Relaxed structures from a DFT study of one He atom in amorphous Al3O3N

They can include metastable forms, forms that only their symmetry keeps from distorting, and reference structures, such as a clean host or a free molecule. Many lattices were held, and may come from another functional. Learned potentials proposed many of the starting structures, and made any amorphous part.

A cell of the film with one added He (48 Al, 1 He, 16 N and 48 O atoms), relaxed in r2SCAN+rVV10:
113
Lattice="10.8304 -0.0225 -0.1457 -0.0193 10.6242 0.0151 -0.1452 0.0149 10.4436" pbc="T T T"
Al 6.671 0.952 -0.025
Al 8.246 7.075 0.023
O 9.386 3.293 0.071
Al 2.288 9.268 0.056
Al 9.127 10.226 0.102
Al 2.941 6.526 0.247
Al 1.399 1.259 0.406
O 3.701 8.249 0.422
O 9.407 8.468 0.435
O 7.341 5.386 0.463
Al 0.432 5.619 0.496
O 6.823 2.6 0.664
Al 5.761 6.214 0.663
O 5.401 10.564 0.68
O 1.22 7.166 0.805
N 6.633 7.869 0.836
O 8.182 0.526 1.281
Al 3.849 0.812 1.374
N 4.198 5.691 1.498
O 1.452 9.473 1.606
O 4.561 2.39 1.726
Al 0.009 8.402 1.735
Al 9.726 3.534 1.859
O 2.122 1.538 2.018
O 0.025 4.942 2.055
Al 3.94 3.975 2.221
Al 6.431 2.742 2.473
Al 6.831 8.009 2.657
O 10.021 9.67 2.671
O 3.911 10.182 2.717
O 10.671 2.476 2.93
O 10.71 7.218 2.927
Al 8.501 10.581 2.881
N 8.227 3.518 3.015
O 2.351 4.144 3.012
Al 2.454 9.171 3.051
Al 4.063 6.516 3.17
O 7.972 6.723 3.154
O 5.418 3.983 3.31
Al 1.133 5.903 3.255
Al 1.588 2.563 3.364
N 2.49 7.361 3.446
N 7.059 9.613 3.508
O 5.457 7.474 3.597
O 6.208 1.42 3.733
Al 5.331 10.391 3.768
Al 7.922 5.08 4.008
Al 9.435 7.176 4.083
O 9.316 0.738 4.341
Al 9.333 2.554 4.333
O 1.558 9.928 4.393
Al 10.583 9.984 4.391
O 9.369 5.631 4.915
N 4.07 5.726 4.886
Al 5.133 4.278 5.048
O 2.136 2.139 5.137
O 1.113 5.733 5.062
N 9.329 8.682 5.105
O 6.661 5.282 5.231
Al 2.592 6.715 5.271
Al 7.628 9.384 5.254
O 10.525 3.315 5.396
Al 5.613 6.786 5.367
N 4.358 10.396 5.4
Al 6.552 1.696 5.486
O 7.932 2.795 5.642
Al 3.683 1.466 5.872
O 6.387 8.312 5.937
Al 2.446 9.738 6.046
N 5.075 2.709 6.121
Al 10.701 5.079 6.104
N 7.048 0.147 6.398
Al 0.965 2.634 6.505
N 2.781 7.98 6.609
O 0.626 9.793 6.602
Al 10.095 8.586 6.713
Al 5.502 9.672 6.763
O 5.243 6.459 7.092
O 2.919 0.599 7.268
Al 8.126 3.457 7.269
N 10.7 6.956 7.269
O 1.189 4.177 7.391
O 9.363 4.662 7.436
O 0.276 1.578 7.72
O 9.418 9.77 7.835
Al 8.122 0.332 7.851
Al 1.501 7.646 7.943
Al 5.154 3.004 8.045
Al 4.122 7.462 8.056
O 8.628 2.022 8.216
Al 6.331 5.883 8.315
Al 9.406 6.191 8.279
N 6.736 4.048 8.404
Al 0.261 10.521 8.355
O 3.579 3.453 8.526
N 4.782 9.248 8.481
O 7.789 6.883 8.616
Al 3.91 0.342 8.777
O 5.385 1.427 8.874
O 2.689 6.815 8.901
Al 2.001 3.908 8.966
O 1.227 9.09 8.989
Al 10.164 2.206 9.21
O 5.118 6.484 9.458
O 7.546 10.498 9.461
O 0.966 2.771 9.904
N 10.505 0.514 9.972
O 9.633 6.024 10.007
N 2.781 0.393 10.236
Al 7.532 3.824 10.163
He 4.909 3.999 10.319
O 1.805 5.027 10.314
Al 5.199 8.931 10.37

A cell of the film with one added He (48 Al, 1 He, 16 N and 48 O atoms), relaxed in r2SCAN+rVV10:
113
Lattice="10.8304 -0.0225 -0.1457 -0.0193 10.6242 0.0151 -0.1452 0.0149 10.4436" pbc="T T T"
Al 6.606 0.962 -0.033
Al 8.268 7.079 0.028
O 9.421 3.288 0.074
Al 2.159 9.001 0.102
Al 9.07 10.267 0.12
Al 0.523 5.837 0.441
O 3.708 8.101 0.362
Al 1.403 1.152 0.46
O 7.486 5.356 0.518
O 9.312 8.521 0.477
O 6.809 2.623 0.633
O 1.05 7.476 0.607
O 5.393 10.499 0.664
Al 5.902 6.084 0.775
N 6.61 7.809 0.82
O 8.125 0.558 1.303
Al 3.841 0.728 1.359
N 4.315 5.567 1.527
Al 10.782 8.475 1.594
O 4.599 2.308 1.671
O 1.438 9.542 1.666
Al 9.783 3.624 1.836
O 0.114 5.031 1.97
O 2.14 1.508 2.055
Al 3.973 3.877 2.202
Al 6.472 2.722 2.465
Al 6.809 8.014 2.643
O 9.991 9.728 2.689
O 3.936 10.128 2.733
Al 8.485 -0.003 2.888
O 10.69 2.563 2.942
O 10.701 7.268 2.914
N 8.251 3.555 2.993
O 2.415 4.087 3.033
Al 4.069 6.452 3.145
O 7.957 6.732 3.147
Al 2.454 9.15 3.052
Al 1.11 5.937 3.245
Al 1.599 2.553 3.384
O 5.409 3.886 3.357
N 2.491 7.316 3.384
N 7.049 9.601 3.51
O 5.443 7.452 3.584
O 6.268 1.403 3.74
He 3.924 1.899 3.826
Al 5.34 10.387 3.788
Al 7.917 5.093 4.009
Al 9.419 7.203 4.065
O 9.313 0.781 4.346
Al 9.333 2.592 4.323
O 1.557 9.93 4.375
Al 10.576 10.02 4.412
N 4.075 5.736 4.911
O 9.372 5.651 4.889
O 1.106 5.725 5.049
Al 5.127 4.277 5.072
N 9.31 8.699 5.099
O 2.088 2.124 5.203
O 6.654 5.298 5.234
Al 2.58 6.714 5.218
Al 7.618 9.389 5.255
O 10.497 3.331 5.437
Al 5.614 6.795 5.369
N 4.366 10.447 5.425
Al 6.539 1.716 5.502
O 7.909 2.828 5.634
Al 3.666 1.49 5.934
O 6.355 8.341 5.934
Al 2.397 9.801 6.022
Al 10.68 5.098 6.103
N 5.057 2.727 6.18
N 7.069 0.17 6.404
Al 0.932 2.642 6.544
N 2.71 8.031 6.505
O 0.569 9.867 6.544
Al 10.084 8.615 6.702
Al 5.521 9.734 6.771
O 5.237 6.509 7.137
N 10.668 6.963 7.233
O 2.892 0.593 7.299
Al 8.129 3.462 7.27
O 1.196 4.165 7.447
O 9.34 4.692 7.415
O 0.29 1.59 7.783
Al 4.036 7.606 7.812
Al 8.144 0.36 7.857
Al 1.472 7.625 7.895
O 9.412 9.769 7.853
Al 5.144 3.007 8.126
O 8.662 2.043 8.219
Al 9.362 6.212 8.261
N 6.744 4.032 8.42
Al 6.259 5.843 8.366
Al 0.26 10.521 8.378
N 4.778 9.225 8.455
O 7.724 6.857 8.646
O 3.643 3.566 8.716
O 2.759 6.799 8.724
Al 3.849 0.276 8.816
O 5.314 1.394 8.893
O 1.246 9.085 8.896
Al 2.001 3.893 9.034
Al 10.201 2.207 9.256
O 7.523 10.549 9.454
O 5.043 6.163 9.61
N 10.484 0.495 9.997
O 1.017 2.744 9.995
O 9.661 6.063 9.971
Al 7.577 3.808 10.155
N 2.738 0.231 10.272
O 1.875 5.152 10.292
Al 3.31 6.3 10.365
Al 5.164 8.875 10.373

A cell of the film with one added He (48 Al, 1 He, 16 N and 48 O atoms), relaxed in r2SCAN+rVV10:
113
Lattice="10.8304 -0.0225 -0.1457 -0.0193 10.6242 0.0151 -0.1452 0.0149 10.4436" pbc="T T T"
Al 8.21 7.196 0.045
O 9.592 3.409 0.092
Al 2.089 8.951 0.093
Al 8.916 10.562 0.319
O 3.637 8.024 0.369
Al 1.402 1.115 0.45
O 7.51 5.402 0.476
Al 0.497 5.914 0.465
O 9.151 8.741 0.536
O 5.333 10.415 0.537
O 6.969 2.706 0.558
O 0.925 7.566 0.664
Al 5.905 6.038 0.77
N 6.542 7.796 0.843
O 4.747 2.102 1.157
Al 3.816 0.605 1.266
N 4.294 5.411 1.47
Al 10.661 8.638 1.579
O 8.186 0.891 1.689
O 1.401 9.609 1.659
Al 10.095 3.597 1.881
O 2.272 1.465 1.968
Al 4.488 3.607 2.024
O 0.342 5.087 2.05
Al 7.137 2.505 2.381
Al 6.705 7.989 2.663
O 3.957 10.107 2.699
O 10.392 7.378 2.849
O 10.023 9.841 2.773
N 8.598 3.527 2.999
O 5.973 3.853 3.033
Al 3.96 6.403 3.03
Al 2.439 9.2 3.025
Al 8.505 -0.011 3.114
O 0.218 2.602 3.15
O 7.794 6.661 3.163
Al 0.875 6.313 3.264
N 2.411 7.36 3.32
Al 1.965 2.332 3.465
O 3.554 3.196 3.484
O 5.3 7.433 3.541
N 7.028 9.558 3.551
O 6.354 1.396 3.739
Al 5.344 10.425 3.769
Al 7.774 4.953 3.942
Al 9.205 7.179 4.114
He 1.716 4.13 4.348
Al 9.526 2.605 4.354
O 1.57 9.949 4.374
O 9.41 0.82 4.487
Al 10.6 10.027 4.523
Al 4.913 4.065 4.693
N 3.946 5.64 4.765
O 9.213 5.627 4.923
O 0.93 5.973 5.032
O 6.483 5.163 5.135
N 9.231 8.694 5.134
Al 2.544 6.728 5.163
O 2.069 1.996 5.295
Al 5.51 6.658 5.306
Al 7.53 9.324 5.323
N 4.352 10.422 5.376
Al 6.571 1.729 5.509
O 10.551 3.409 5.505
O 7.95 2.838 5.612
Al 3.691 1.443 5.913
O 6.249 8.264 5.915
Al 2.369 9.799 6.016
N 5.036 2.714 6.101
Al 10.586 5.177 6.109
N 7.026 0.149 6.464
N 2.681 8.021 6.467
O 0.495 9.85 6.516
Al 0.95 2.645 6.599
Al 5.463 9.699 6.741
Al 9.993 8.636 6.75
O 5.15 6.416 7.086
Al 8.132 3.496 7.238
N 10.607 6.981 7.243
O 2.875 0.52 7.26
O 1.236 4.174 7.466
O 9.341 4.721 7.485
O 0.308 1.571 7.822
Al 4.005 7.567 7.76
Al 1.432 7.622 7.856
O 9.326 9.806 7.911
Al 8.065 0.426 7.972
Al 5.098 3.115 8.007
O 8.699 2.111 8.219
Al 6.241 5.862 8.326
Al 9.327 6.255 8.308
N 6.75 4.061 8.384
N 4.744 9.177 8.418
Al 0.168 10.519 8.453
O 7.686 6.916 8.637
O 3.703 3.791 8.746
O 2.724 6.803 8.691
Al 3.78 0.199 8.765
O 5.117 1.469 8.779
O 1.141 9.053 8.884
Al 2.025 3.931 9.045
Al 10.25 2.265 9.254
O 7.44 0.267 9.62
O 5.054 6.236 9.592
O 1.108 2.721 9.99
O 9.62 6.192 10.032
N 10.41 0.569 10.069
Al 7.718 3.888 10.101
N 2.668 0.134 10.202
Al 6.013 1.257 10.346
O 1.797 5.214 10.26
Al 3.321 6.227 10.298
Al 5.106 8.79 10.326

A cell of the film with one added He (48 Al, 1 He, 16 N and 48 O atoms), relaxed in r2SCAN+rVV10:
113
Lattice="10.8304 -0.0225 -0.1457 -0.0193 10.6242 0.0151 -0.1452 0.0149 10.4436" pbc="T T T"
Al 6.161 1.234 -0.073
O 9.566 3.404 0.114
Al 8.205 7.199 0.05
Al 2.083 8.957 0.12
Al 8.912 10.552 0.348
O 3.632 8.032 0.389
Al 1.389 1.113 0.503
O 7.507 5.406 0.499
Al 0.476 5.935 0.46
O 6.934 2.712 0.589
O 9.149 8.731 0.572
O 5.324 10.427 0.574
O 0.911 7.579 0.674
Al 5.901 6.045 0.792
N 6.541 7.803 0.856
O 4.708 2.116 1.235
Al 3.799 0.608 1.317
He 2.245 3.788 1.499
N 4.292 5.427 1.495
Al 10.664 8.63 1.617
O 8.175 0.893 1.704
O 1.4 9.599 1.692
Al 10.058 3.618 1.899
O 2.242 1.435 2.045
O 0.286 5.111 2.033
Al 4.449 3.631 2.082
Al 7.093 2.517 2.417
Al 6.721 8 2.676
O 3.955 10.085 2.729
O 10.015 9.84 2.794
O 10.448 7.388 2.918
N 8.567 3.532 3.022
Al 8.502 -0.002 3.13
O 5.93 3.846 3.089
Al 3.978 6.416 3.06
Al 2.434 9.182 3.057
O 0.207 2.67 3.189
O 7.818 6.676 3.183
Al 0.891 6.254 3.289
N 2.409 7.338 3.351
Al 1.937 2.367 3.516
O 3.473 3.29 3.542
O 5.319 7.45 3.556
N 7.032 9.566 3.574
O 6.335 1.394 3.765
Al 5.339 10.414 3.795
Al 7.804 4.976 3.98
Al 9.222 7.196 4.139
Al 9.503 2.61 4.377
O 1.566 9.944 4.399
O 9.408 0.826 4.499
Al 10.598 10.031 4.543
Al 4.919 4.085 4.738
N 3.996 5.669 4.799
O 9.263 5.635 4.929
O 1.022 5.776 5.016
O 6.521 5.184 5.174
Al 2.556 6.684 5.186
N 9.231 8.706 5.162
O 2.057 2.015 5.33
Al 5.535 6.676 5.332
Al 7.532 9.339 5.347
N 4.349 10.432 5.405
Al 6.556 1.732 5.533
O 7.934 2.838 5.633
O 10.52 3.373 5.551
Al 3.68 1.452 5.941
O 6.251 8.283 5.942
Al 2.366 9.795 6.038
N 5.028 2.721 6.129
Al 10.618 5.137 6.127
N 7.026 0.16 6.491
N 2.67 8.009 6.473
O 0.495 9.861 6.541
Al 0.938 2.636 6.628
Al 10.002 8.643 6.772
Al 5.463 9.716 6.771
O 5.161 6.433 7.11
N 10.62 6.978 7.238
O 2.867 0.524 7.286
Al 8.125 3.494 7.259
O 1.204 4.174 7.491
O 9.327 4.727 7.485
Al 4.007 7.581 7.767
O 0.31 1.571 7.864
Al 1.436 7.621 7.874
O 9.328 9.804 7.94
Al 8.068 0.427 7.996
Al 5.088 3.117 8.036
O 8.697 2.111 8.241
Al 6.238 5.862 8.347
Al 9.319 6.262 8.298
N 6.742 4.058 8.409
N 4.735 9.191 8.442
Al 0.17 10.52 8.487
O 7.68 6.923 8.644
O 2.738 6.818 8.704
Al 3.765 0.21 8.797
O 5.108 1.474 8.815
O 3.676 3.78 8.757
O 1.148 9.055 8.902
Al 2.001 3.933 9.063
Al 10.242 2.261 9.289
O 7.437 0.261 9.643
O 5.051 6.222 9.615
O 1.094 2.726 10.031
O 9.607 6.202 10.021
N 10.404 0.564 10.103
Al 7.696 3.885 10.126
N 2.658 0.145 10.241
O 1.772 5.25 10.236
Al 3.319 6.237 10.313
Al 5.098 8.802 10.354

A cell of the film with one added He (48 Al, 1 He, 16 N and 48 O atoms), relaxed in r2SCAN+rVV10:
113
Lattice="10.8523 -0.1464 0.0521 -0.1467 10.4098 0.0056 0.0527 0.005 10.5906" pbc="T T T"
Al 4.695 2.765 0.027
Al 7.656 1.552 0.051
N 0.299 4.302 0.18
O 4.059 1.119 0.276
Al 2.418 0.381 0.407
O 9.173 2.327 0.455
He 7.348 5.725 0.452
O 5.589 9.628 0.642
N 0.839 1.205 0.795
Al 2.005 4.562 0.815
N 4.8 6.655 0.905
Al 3.143 7.535 0.86
Al 10.18 -0.131 1.038
Al 0.608 7.22 1.099
N 9.839 6.172 1.308
O 7.682 8.115 1.393
O 5.091 3.466 1.613
N 2.938 9.37 1.619
O 7.113 1.718 1.759
N 2.041 6.253 1.808
N -0.069 8.853 1.803
Al 6.144 7.412 1.919
Al 10.205 4.463 2.123
Al 4.896 5.194 2.066
Al 8.811 2.186 2.248
Al 9.207 7.648 2.163
Al 4.685 9.895 2.218
O 2.15 3.588 2.286
O 9.218 0.363 2.444
Al 1.139 2.173 2.421
O 8.451 3.973 2.385
O 6.474 5.859 2.659
Al 5.859 2.335 2.819
O 10.425 2.683 2.756
Al 1.472 9.476 2.862
O 5.52 8.548 3.14
O 1.527 0.817 3.411
O 5.197 0.776 3.408
O 3.88 5.167 3.508
Al 2.031 5.336 3.518
Al 7.465 4.768 3.584
O 0.236 4.977 3.636
O 8.639 8.064 3.822
Al 8.675 9.836 3.878
N 6.183 3.523 4.226
O 7.674 0.527 4.614
O 8.786 5.358 4.626
N 1.569 9.085 4.646
Al 4.489 4.103 4.781
Al 5.638 7.987 4.823
Al 0.883 0.465 5.049
O 8.678 2.869 4.991
Al 10.066 4.048 4.987
O 3.364 2.874 5.12
O 6.718 6.681 5.139
O 9.896 10.196 5.068
Al 5.911 0.432 5.227
Al 8.585 6.966 5.303
O 4.01 7.815 5.346
N 1.93 5.989 5.387
O 0.13 2.173 5.471
Al 9.179 1.27 5.559
Al 1.048 7.642 5.665
Al 7.118 3.124 5.81
Al 3.038 9.251 5.791
O 4.154 0.329 5.907
O 6.179 9.226 5.936
O 10.179 7.503 6.084
O 4.75 5.154 6.162
Al 3.519 6.432 6.394
O 6.33 1.685 6.463
Al 3.14 1.859 6.481
O 1.773 0.641 6.672
Al 6.345 5.872 6.738
Al 1.355 4.971 6.841
N 10.42 4.305 6.851
O 8.156 6.698 7.102
Al 0.037 2.627 7.238
N 7.275 4.311 7.155
N 2.107 8.342 7.205
O 9.133 1.433 7.291
O 1.875 3.277 7.377
O 5.426 7.171 7.597
Al 8.981 5.148 7.688
Al 6.473 8.742 7.719
O 8.23 9.206 7.741
Al 9.522 7.9 7.761
O 4.134 2.418 7.946
N 2.713 5.697 8.022
Al 1.421 9.877 8.02
Al 5.681 1.525 8.084
Al 3.235 3.964 8.448
O 10.598 9.321 8.36
Al 9.422 0.139 8.49
O 5.473 10.189 8.478
Al 2.449 7.367 8.729
O 0.074 1.761 8.799
O 10.041 6.484 8.774
Al 6.928 4.036 8.948
O 5.551 5.045 9.303
O 2.551 10.203 9.346
O 8.578 4.542 9.39
Al 5.346 6.791 9.55
O 6.726 7.951 9.45
N 6.378 2.366 9.604
O 3.948 8.038 9.599
Al 4.37 9.827 9.834
O 3.253 3.77 10.232
Al 9.914 5.4 10.196
N 8.715 -0.048 10.267
O 1.628 7.536 10.257
Al 0.017 2.539 10.353
Al 7.284 9.107 10.604

A cell of the film with one added He (48 Al, 1 He, 16 N and 48 O atoms), relaxed in r2SCAN+rVV10:
113
Lattice="10.8523 -0.1464 0.0521 -0.1467 10.4098 0.0056 0.0527 0.005 10.5906" pbc="T T T"
Al 7.663 1.552 0.041
O 4.066 1.111 0.217
N 0.28 4.321 0.173
Al 2.421 0.384 0.395
O 9.181 2.325 0.448
O 5.596 9.624 0.636
N 0.85 1.222 0.798
Al 1.986 4.584 0.809
N 4.793 6.644 0.893
Al 3.142 7.541 0.861
Al 10.185 -0.12 1.038
Al 0.606 7.23 1.101
N 9.836 6.183 1.327
O 7.689 8.108 1.377
O 5.089 3.436 1.615
N 2.948 9.386 1.626
O 7.125 1.71 1.749
N 2.038 6.271 1.811
N -0.067 8.864 1.799
Al 6.159 7.383 1.886
Al 4.904 5.172 2.044
Al 10.197 4.473 2.139
Al 8.814 2.186 2.24
Al 9.207 7.662 2.166
Al 4.714 9.862 2.225
O 2.088 3.639 2.303
O 9.226 0.366 2.45
Al 1.116 2.186 2.428
O 8.448 3.965 2.384
He 3.439 1.791 2.579
O 6.504 5.823 2.59
Al 5.89 2.318 2.827
O 10.411 2.693 2.77
Al 1.469 9.483 2.863
O 5.529 8.503 3.122
O 5.274 0.73 3.422
O 1.473 0.817 3.416
O 3.889 5.159 3.491
Al 2.026 5.327 3.509
Al 7.466 4.765 3.581
O 0.222 4.996 3.652
O 8.637 8.073 3.823
Al 8.69 9.844 3.89
N 6.188 3.52 4.228
O 7.696 0.535 4.631
O 8.78 5.359 4.626
N 1.575 9.085 4.645
Al 4.49 4.1 4.772
Al 5.639 7.972 4.81
O 8.682 2.879 5.014
Al 10.061 4.062 5.004
Al 0.88 0.463 5.061
O 3.376 2.857 5.103
O 6.711 6.654 5.11
O 9.898 10.193 5.096
Al 5.934 0.42 5.232
Al 8.585 6.967 5.296
O 4.014 7.812 5.346
N 1.935 5.981 5.387
O 0.131 2.176 5.486
Al 9.185 1.278 5.574
Al 1.053 7.637 5.659
Al 7.119 3.128 5.821
Al 3.043 9.25 5.79
O 4.169 0.322 5.908
O 6.196 9.205 5.924
O 10.182 7.497 6.08
O 4.745 5.146 6.157
Al 3.519 6.429 6.395
O 6.336 1.683 6.466
Al 3.152 1.857 6.478
O 1.787 0.64 6.67
Al 6.343 5.868 6.722
N 10.413 4.316 6.875
Al 1.353 4.977 6.851
O 8.145 6.71 7.086
Al 0.04 2.637 7.248
N 7.271 4.316 7.17
N 2.108 8.339 7.2
O 9.132 1.442 7.307
O 1.882 3.284 7.374
O 5.426 7.158 7.594
Al 8.966 5.166 7.71
Al 6.478 8.73 7.715
O 8.229 9.209 7.745
Al 9.522 7.907 7.753
O 4.14 2.422 7.944
N 2.715 5.702 8.028
Al 1.421 9.874 8.012
Al 5.686 1.522 8.084
O 10.599 9.324 8.349
Al 9.425 0.14 8.491
Al 3.24 3.969 8.456
O 5.48 10.183 8.471
Al 2.451 7.374 8.73
O 0.088 1.763 8.801
O 10.02 6.495 8.781
Al 6.904 4.048 8.963
O 5.505 5.025 9.315
O 2.539 10.187 9.343
O 8.515 4.61 9.437
O 6.726 7.939 9.447
Al 5.339 6.783 9.548
N 6.384 2.365 9.6
O 3.951 8.042 9.597
Al 4.373 9.833 9.828
O 3.236 3.762 10.243
Al 9.881 5.426 10.219
N 8.722 -0.049 10.267
Al 0.026 2.552 10.35
O 1.627 7.543 10.257
Al 4.75 2.767 10.605
Al 7.289 9.103 10.592

A cell of the film with one added He (48 Al, 1 He, 16 N and 48 O atoms), relaxed in r2SCAN+rVV10:
113
Lattice="10.8523 -0.1464 0.0521 -0.1467 10.4098 0.0056 0.0527 0.005 10.5906" pbc="T T T"
Al 4.688 2.764 0.028
Al 7.658 1.578 0.051
N 0.299 4.306 0.179
O 4.051 1.119 0.265
Al 2.414 0.38 0.406
O 9.179 2.342 0.462
O 5.576 9.633 0.647
N 0.84 1.21 0.8
Al 2.005 4.565 0.814
N 4.797 6.661 0.904
Al 3.142 7.538 0.86
Al 10.178 -0.115 1.052
Al 0.611 7.221 1.118
N 9.839 6.173 1.312
O 7.685 8.133 1.39
O 5.082 3.457 1.616
N 2.934 9.371 1.621
O 7.116 1.726 1.761
N 2.045 6.254 1.81
N -0.072 8.858 1.815
Al 6.155 7.408 1.902
Al 10.206 4.464 2.125
Al 4.909 5.19 2.052
Al 9.201 7.646 2.169
Al 4.681 9.886 2.226
Al 8.814 2.19 2.255
O 2.152 3.595 2.29
Al 1.145 2.177 2.427
O 8.46 3.968 2.392
O 9.214 0.369 2.453
O 6.512 5.842 2.597
Al 5.859 2.333 2.823
O 10.43 2.682 2.765
Al 1.471 9.477 2.865
O 5.521 8.533 3.136
O 1.531 0.818 3.414
O 5.202 0.769 3.411
O 3.897 5.175 3.502
Al 2.039 5.331 3.517
Al 7.468 4.767 3.578
O 0.24 4.978 3.636
O 8.626 8.061 3.822
Al 8.674 9.832 3.881
N 6.186 3.528 4.226
O 7.675 0.521 4.62
O 8.788 5.35 4.622
N 1.576 9.084 4.647
Al 4.492 4.107 4.779
Al 5.638 7.979 4.821
Al 0.884 0.462 5.049
O 8.677 2.862 4.994
Al 10.068 4.038 4.983
O 3.37 2.874 5.113
O 6.711 6.659 5.119
O 9.898 10.19 5.069
Al 5.916 0.426 5.232
Al 8.584 6.956 5.294
N 1.933 5.982 5.388
O 4.012 7.811 5.354
O 0.13 2.165 5.47
Al 9.179 1.265 5.56
Al 1.054 7.636 5.657
Al 7.12 3.127 5.815
Al 3.041 9.25 5.794
O 4.159 0.326 5.908
O 6.184 9.215 5.936
O 10.183 7.497 6.061
O 4.748 5.151 6.168
Al 3.515 6.428 6.399
O 6.332 1.685 6.464
Al 3.145 1.861 6.477
O 1.779 0.641 6.669
Al 6.346 5.87 6.734
N 10.412 4.291 6.849
Al 1.345 4.971 6.845
O 8.156 6.697 7.086
Al 0.038 2.621 7.236
N 7.273 4.31 7.168
N 2.106 8.338 7.205
O 9.134 1.427 7.292
O 1.875 3.276 7.373
O 5.438 7.167 7.603
Al 8.98 5.146 7.694
Al 9.534 7.889 7.731
Al 6.477 8.739 7.723
O 8.236 9.193 7.745
O 4.135 2.421 7.943
N 2.707 5.696 8.025
Al 1.421 9.876 8.014
Al 5.684 1.531 8.087
O 10.598 9.32 8.342
Al 3.23 3.963 8.448
Al 9.416 0.136 8.491
O 5.475 10.193 8.48
O 10.067 6.439 8.723
Al 2.439 7.366 8.733
O 0.076 1.762 8.801
Al 6.911 4.056 8.966
O 5.532 5.051 9.322
O 2.543 10.2 9.346
O 8.534 4.597 9.428
O 6.724 7.964 9.462
N 6.372 2.377 9.607
Al 5.348 6.799 9.557
O 3.941 8.039 9.599
Al 4.364 9.831 9.831
O 3.246 3.767 10.232
Al 9.913 5.404 10.197
He 9.523 8.113 10.204
N 8.697 -0.018 10.266
O 1.614 7.54 10.261
Al 0.021 2.542 10.354
Al 7.268 9.136 10.61

A cell of the film with one added He (48 Al, 1 He, 16 N and 48 O atoms), relaxed in r2SCAN+rVV10:
113
Lattice="10.8523 -0.1464 0.0521 -0.1467 10.4098 0.0056 0.0527 0.005 10.5906" pbc="T T T"
Al 4.659 2.74 0.027
N 0.263 4.302 0.179
O 4.042 1.093 0.274
Al 2.401 0.356 0.399
O 9.145 2.319 0.418
O 5.578 9.612 0.626
N 0.827 1.186 0.778
Al 1.979 4.555 0.8
N 4.779 6.627 0.886
Al 3.122 7.515 0.866
Al 10.021 10.265 1.027
Al 0.588 7.209 1.098
N 9.822 6.156 1.353
O 7.669 8.09 1.358
O 5.07 3.437 1.609
N 2.926 9.351 1.617
O 7.093 1.701 1.741
N 2.014 6.238 1.817
N -0.085 8.849 1.789
Al 6.138 7.38 1.882
Al 4.894 5.165 2.047
Al 10.2 4.426 2.141
Al 8.794 2.161 2.214
Al 9.18 7.654 2.158
Al 4.679 9.874 2.206
O 2.152 3.568 2.259
O 9.186 0.338 2.418
Al 1.138 2.158 2.397
O 8.448 3.938 2.394
O 6.497 5.819 2.59
O 10.412 2.631 2.706
Al 5.854 2.318 2.817
Al 1.462 9.474 2.86
O 5.512 8.513 3.111
O 1.526 0.816 3.403
O 5.194 0.752 3.404
O 3.882 5.159 3.497
Al 2.029 5.3 3.522
Al 7.471 4.76 3.579
O 0.257 4.863 3.657
He -0.022 7.149 3.732
O 8.599 8.076 3.818
Al 8.658 9.845 3.873
N 6.178 3.518 4.222
O 7.666 0.543 4.609
O 8.805 5.369 4.607
N 1.559 9.095 4.652
Al 4.483 4.093 4.772
Al 5.627 7.971 4.799
Al 0.879 0.477 5.04
O 8.667 2.884 5.015
Al 10.064 4.038 5.023
O 3.356 2.864 5.099
O 6.698 6.647 5.109
O 9.89 10.213 5.051
Al 5.903 0.426 5.223
Al 8.568 6.967 5.3
O 4 7.815 5.335
N 1.911 5.995 5.389
O 0.118 2.194 5.47
Al 9.171 1.28 5.558
Al 1.042 7.658 5.689
Al 7.103 3.123 5.817
Al 3.034 9.255 5.784
O 4.147 0.331 5.911
O 6.178 9.21 5.911
O 10.165 7.51 6.098
O 4.728 5.14 6.159
Al 3.508 6.434 6.389
O 6.324 1.676 6.462
Al 3.125 1.874 6.479
O 1.755 0.661 6.67
Al 6.326 5.863 6.723
N 10.401 4.312 6.891
Al 1.342 4.982 6.856
O 8.128 6.699 7.088
Al 0.043 2.63 7.244
N 7.255 4.308 7.168
N 2.096 8.356 7.205
O 9.128 1.429 7.291
O 1.883 3.292 7.368
O 5.403 7.164 7.575
Al 8.946 5.157 7.72
Al 6.458 8.729 7.702
O 8.212 9.201 7.734
Al 9.502 7.898 7.766
O 4.128 2.422 7.935
N 2.702 5.714 8.022
Al 1.403 9.892 8.013
Al 5.663 1.515 8.076
Al 3.266 3.992 8.443
O 10.584 9.317 8.359
Al 9.407 0.133 8.482
O 5.462 10.177 8.467
Al 2.434 7.38 8.729
O 0.08 1.754 8.793
O 9.992 6.487 8.801
Al 6.869 4.041 8.957
O 5.455 5.022 9.26
O 2.539 10.192 9.337
O 8.472 4.613 9.448
O 6.705 7.928 9.432
Al 5.314 6.778 9.533
N 6.345 2.359 9.599
O 3.935 8.034 9.592
Al 4.358 9.817 9.824
O 3.226 3.754 10.224
Al 9.85 5.407 10.237
N 8.695 -0.059 10.251
O 1.616 7.523 10.261
Al 10.855 2.386 10.4
Al 7.682 1.544 10.621
Al 7.268 9.091 10.579
